Relaxed structures from a DFT study of these cases:
- bulk polar (Pca21) HfO2; stress-free
- bulk hcp Ru; stress-free
- a shorted capacitor of polar (Pca21) HfO2 (001) between Ru(0001) electrodes; 8 cation planes thick, hcp Ru strained to fit the film, abrupt single-domain model

They can include metastable forms, forms that only their symmetry keeps from distorting, and reference structures, such as a clean host or a free molecule. Many lattices were held, and may come from another functional. Learned potentials proposed many of the starting structures, and made any amorphous part.

A periodic stack of film and electrode (48 Hf, 96 O and 78 Ru atoms), relaxed in r2SCAN+rVV10 with its third lattice vector free:
222
Lattice="5.2214 5.0118 0 -5.2214 10.0236 0 0.4863 2.4906 33.7105" pbc="T T T"
Hf 2.526 7.542 0.023
Hf -0.115 9.706 0.001
O 3.45 5.788 0.518
O -1.811 5.777 0.579
O 0.801 6.445 0.629
O 0.798 11.425 0.627
O -1.805 10.802 0.681
O 0.785 1.416 0.954
O -1.176 13.43 1.001
O -1.182 8.388 1.248
O 1.428 8.849 1.236
O -3.76 8.859 1.151
O -1.179 3.421 1.305
O 1.4 3.793 1.251
Hf 2.866 4.818 2.402
Hf 0.197 12.469 2.389
Hf 0.239 7.455 2.492
Hf -2.389 9.829 2.494
Hf 2.836 9.84 2.492
Hf 0.229 2.503 2.622
O 2.015 6.516 3.118
O 1.972 11.544 3.126
O -0.632 5.774 3.165
O 4.557 5.788 3.18
O -0.623 10.787 3.154
O -3.233 11.513 3.249
O -1.337 13.451 3.64
O -1.331 8.457 3.74
O -3.966 8.846 3.68
O 1.287 8.853 3.733
O -1.334 3.466 3.785
O 1.314 3.899 3.764
Hf -0.12 4.817 5.037
Hf -2.745 7.498 4.986
Hf 2.494 7.493 5.016
Hf -0.12 9.816 5.005
Hf -2.711 12.524 5.016
Hf -0.115 14.836 4.976
O 0.724 1.53 5.654
O -1.885 5.788 5.665
O 3.344 5.78 5.673
O 0.729 6.54 5.655
O -1.865 10.802 5.679
O 0.735 11.534 5.664
O -3.787 8.879 6.228
O -1.168 13.47 6.223
O -1.187 3.439 6.275
O 1.428 3.862 6.273
O -1.184 8.448 6.254
O 1.43 8.872 6.257
Hf 0.229 2.488 7.529
Hf 2.843 4.821 7.522
Hf 0.223 7.505 7.523
Hf -2.381 9.825 7.514
Hf 2.834 9.826 7.526
Hf 0.23 12.508 7.51
O -0.617 5.776 8.166
O 4.604 5.778 8.176
O 1.99 6.539 8.17
O -0.617 10.789 8.174
O -3.228 11.549 8.168
O 1.989 11.551 8.173
O -1.32 3.442 8.782
O 1.293 3.866 8.78
O -1.319 8.45 8.774
O -3.932 8.876 8.761
O 1.29 8.876 8.775
O -1.318 13.458 8.758
Hf -0.122 4.814 10.037
Hf -2.735 7.504 10.033
Hf 2.486 7.503 10.038
Hf -0.127 9.824 10.036
Hf -2.735 12.517 10.034
Hf -0.122 14.837 10.032
O 0.712 1.541 10.661
O -1.897 5.769 10.668
O 3.322 5.764 10.659
O 0.712 6.552 10.67
O -1.898 10.778 10.666
O 0.714 11.559 10.668
O 1.417 3.874 11.296
O -1.193 8.446 11.296
O 4.028 8.446 11.297
O -3.804 8.88 11.286
O 1.418 8.886 11.295
O -1.194 13.458 11.285
Hf 0.233 2.487 12.543
Hf 2.844 4.831 12.541
Hf 0.239 7.504 12.547
Hf -2.383 9.835 12.538
Hf 2.844 9.83 12.539
Hf 0.224 12.5 12.532
O -0.585 5.748 13.136
O 4.647 5.728 13.109
O 2.038 6.599 13.12
O -0.587 10.738 13.13
O -3.19 11.603 13.111
O 2.02 11.586 13.136
O 1.313 3.893 13.821
O -1.311 8.423 13.824
O 3.927 8.454 13.826
O 1.311 8.905 13.829
O -1.302 13.435 13.812
O 1.3 13.908 13.807
Hf -0.12 4.842 15.04
Hf -2.778 7.509 15.025
Hf -0.174 9.793 15.046
Hf -2.764 12.521 15.03
Hf -0.157 14.815 15.028
Hf 2.483 7.536 15.052
O 3.253 5.705 15.445
O 0.639 1.593 15.474
O 0.661 6.661 15.493
O -2.007 10.69 15.492
O 0.619 11.587 15.509
O -1.937 5.753 15.558
O 1.345 3.913 16.377
O -1.303 8.379 16.414
O 3.993 8.454 16.359
O 1.358 8.991 16.384
O -1.308 13.426 16.365
O 1.294 13.844 16.359
Hf 0.211 2.397 17.437
Hf 2.825 4.937 17.435
Hf -2.516 9.862 17.45
Hf 0.112 12.365 17.445
Hf 0.286 7.511 17.466
Hf 2.903 9.912 17.469
O 2.259 6.862 17.668
O -0.472 15.57 17.722
O -0.402 5.674 17.78
O -0.652 10.527 17.828
O -3.138 11.743 17.766
O 1.926 11.6 17.921
Ru 2.683 7.056 19.837
Ru 0.213 5.853 19.938
Ru -1.154 10.218 19.949
Ru -3.255 11.742 19.915
Ru -0.465 15.545 19.909
Ru -0.097 3.251 20.042
Ru 2.275 4.333 20.042
Ru -1.64 7.58 20.027
Ru 1.24 11.406 20.012
Ru -0.85 12.947 20.037
Ru 1.559 14.031 19.995
Ru 0.758 8.641 20.052
Ru 3.095 9.69 20.147
Ru 0.417 1.782 22.045
Ru 3.22 5.644 22.039
Ru 0.795 4.483 22.134
Ru -1.202 6.047 22.124
Ru 1.21 7.171 22.055
Ru 3.608 8.296 22.141
Ru -0.794 8.723 22.081
Ru -2.775 10.279 22.057
Ru -0.368 11.469 22.096
Ru 2.031 12.617 22.121
Ru -2.401 12.962 22.114
Ru 0.013 14.134 22.094
Ru 1.609 9.887 22.17
Ru 2.311 4.38 24.239
Ru -3.319 11.695 24.229
Ru 1.514 14.036 24.235
Ru -0.509 15.571 24.232
Ru -0.102 3.202 24.251
Ru 0.302 5.935 24.253
Ru 2.693 7.055 24.251
Ru -1.708 7.473 24.27
Ru 0.699 8.605 24.259
Ru 3.112 9.769 24.264
Ru -1.297 10.175 24.255
Ru 1.11 11.333 24.26
Ru -0.9 12.865 24.257
Ru 0.8 4.48 26.403
Ru 3.212 5.632 26.429
Ru -1.207 6.015 26.417
Ru 1.203 7.181 26.441
Ru 3.62 8.335 26.438
Ru -0.81 8.713 26.408
Ru 1.61 9.874 26.407
Ru -2.814 10.256 26.405
Ru -0.404 11.411 26.401
Ru 2.003 12.576 26.442
Ru -2.407 12.965 26.417
Ru -0.008 14.114 26.382
Ru 0.399 16.808 26.401
Ru -3.316 11.684 28.53
Ru -0.123 3.182 28.59
Ru 2.303 4.357 28.584
Ru 0.29 5.904 28.57
Ru 2.712 7.076 28.558
Ru -1.728 7.456 28.591
Ru 0.684 8.616 28.593
Ru 3.087 9.735 28.611
Ru -1.33 10.106 28.568
Ru 1.101 11.291 28.565
Ru -0.899 12.842 28.569
Ru 1.488 13.998 28.585
Ru -0.519 15.521 28.593
Ru 0.786 4.413 30.619
Ru -1.174 6.002 30.611
Ru -0.852 8.664 30.646
Ru -0.498 11.359 30.596
Ru -2.42 12.995 30.639
Ru -0.058 14.038 30.637
Ru 3.211 5.658 30.689
Ru 1.213 7.169 30.661
Ru 3.607 8.281 30.653
Ru -2.859 10.162 30.652
Ru 0.371 16.728 30.658
Ru 1.598 9.848 30.752
Ru 1.953 12.49 30.751
O -3.859 10.869 32.403
O 1.717 11.156 32.433
O -3.429 13.544 32.376
O 1.957 6.327 32.46
O -1.014 11.192 32.541
O -0.797 5.899 32.581
Hf 0.512 17.372 33.638
Hf 2.814 4.837 33.703
Hf 0.408 7.196 33.703
Hf -2.242 9.977 33.651
